Relaxed structures from a DFT study of one O atom on free-standing pristine graphene

They can include metastable forms, forms that only their symmetry keeps from distorting, and reference structures, such as a clean host or a free molecule. Many lattices were held, and may come from another functional. Learned potentials proposed many of the starting structures, and made any amorphous part.

A sheet (72 C and 1 O atoms), relaxed in r2SCAN+rVV10:
73
Lattice="14.7365 0 0 -7.3683 12.7622 0 0 0 14" pbc="T T F"
C 6.139 0.708 6.149
C 4.911 2.839 6.131
C 7.368 2.838 6.13
C 3.687 3.547 6.129
C 6.139 3.548 6.114
C 8.591 3.546 6.128
C -1.229 4.957 6.141
C 1.229 4.965 6.118
C 3.685 4.965 6.104
C 6.139 4.964 6.101
C 8.594 4.965 6.102
C 11.05 4.965 6.116
C -2.46 5.671 6.113
C 0.001 5.671 6.114
C 2.456 5.674 6.101
C 4.911 5.675 6.099
C 7.367 5.674 6.098
C 9.822 5.673 6.098
C -2.458 7.088 6.098
C -0.001 7.087 6.1
C 2.454 7.089 6.102
C 4.909 7.092 6.117
C 7.37 7.092 6.116
C 9.825 7.089 6.099
C -3.684 7.798 6.103
C -1.23 7.798 6.102
C 1.225 7.798 6.106
C 3.681 7.797 6.122
C 6.139 7.805 6.146
C 8.596 7.797 6.119
C -3.681 9.216 6.13
C -1.229 9.214 6.117
C 1.223 9.215 6.133
C -2.458 9.924 6.133
C -0.001 9.924 6.135
C -1.23 12.054 6.15
C 3.685 0.711 6.193
C 8.594 0.711 6.194
C 2.457 1.421 6.231
C 4.91 1.418 6.152
C 7.368 1.418 6.152
C 9.821 1.421 6.231
C 0.008 2.841 6.24
C 2.457 2.837 6.174
C 9.821 2.837 6.173
C 12.271 2.841 6.24
C 1.233 3.549 6.164
C 11.045 3.549 6.163
C -1.23 3.55 6.215
C 3.677 9.213 6.169
C 6.139 9.212 6.221
C 8.602 9.214 6.167
C -4.911 9.925 6.175
C 2.452 9.925 6.179
C 4.902 9.921 6.246
C 7.376 9.921 6.245
C -4.911 11.341 6.232
C -2.458 11.344 6.154
C 0 11.344 6.155
C 2.453 11.341 6.235
C -3.684 12.052 6.194
C 1.225 12.051 6.196
C 1.226 0.721 6.343
C 11.052 0.72 6.343
C -6.143 12.042 6.344
C 3.683 12.042 6.346
C 0.029 1.445 6.383
C 12.249 1.444 6.383
C 4.881 11.318 6.387
C 7.397 11.319 6.386
C 13.507 0.757 6.656
C 6.139 12.006 6.659
O 13.508 0.002 7.902

A sheet (72 C and 1 O atoms, net moment 2 μB), relaxed in r2SCAN+rVV10:
73
Lattice="14.7365 0 0 -7.3683 12.7622 0 0 0 14" pbc="T T F"
C 1.228 0.724 5.819
C 3.684 0.723 5.819
C 6.14 0.724 5.819
C 8.596 0.723 5.819
C 11.052 0.724 5.817
C 13.508 0.724 5.816
C 0 1.432 5.815
C 2.456 1.433 5.817
C 4.912 1.433 5.817
C 7.368 1.432 5.818
C 9.824 1.433 5.818
C 12.28 1.433 5.814
C 0 2.85 5.813
C 2.456 2.85 5.815
C 4.912 2.85 5.816
C 7.368 2.85 5.816
C 9.825 2.85 5.816
C 12.28 2.85 5.814
C -1.228 3.559 5.813
C 1.228 3.559 5.814
C 3.684 3.56 5.815
C 6.14 3.559 5.814
C 8.596 3.559 5.815
C 11.052 3.56 5.814
C -1.228 4.977 5.815
C 1.228 4.977 5.816
C 3.684 4.978 5.814
C 6.14 4.977 5.812
C 8.596 4.977 5.812
C 11.053 4.978 5.813
C -2.456 5.687 5.814
C 0 5.687 5.817
C 2.456 5.687 5.816
C 4.912 5.687 5.812
C 7.368 5.686 5.811
C 9.824 5.687 5.812
C -2.456 7.105 5.816
C 0 7.105 5.819
C 2.457 7.105 5.818
C 4.912 7.104 5.813
C 7.368 7.104 5.809
C 9.824 7.104 5.811
C -3.685 7.814 5.814
C -1.228 7.814 5.818
C 1.228 7.814 5.82
C 3.685 7.814 5.816
C 6.141 7.813 5.81
C 8.596 7.813 5.809
C -3.685 9.232 5.816
C -1.228 9.232 5.819
C 1.228 9.232 5.821
C 3.685 9.232 5.818
C 6.141 9.231 5.812
C 8.595 9.231 5.812
C -4.913 9.941 5.817
C -2.456 9.941 5.818
C 0 9.941 5.821
C 2.456 9.941 5.821
C 4.912 9.941 5.817
C 7.368 9.936 5.815
C -4.912 11.359 5.822
C -2.456 11.359 5.819
C 0 11.359 5.821
C 2.456 11.359 5.82
C 4.911 11.359 5.82
C 7.368 11.357 5.836
C -6.137 12.069 5.826
C -3.684 12.068 5.82
C -1.228 12.068 5.819
C 1.228 12.068 5.821
C 3.683 12.068 5.819
C 6.137 12.069 5.822
O 7.278 11.727 8.191
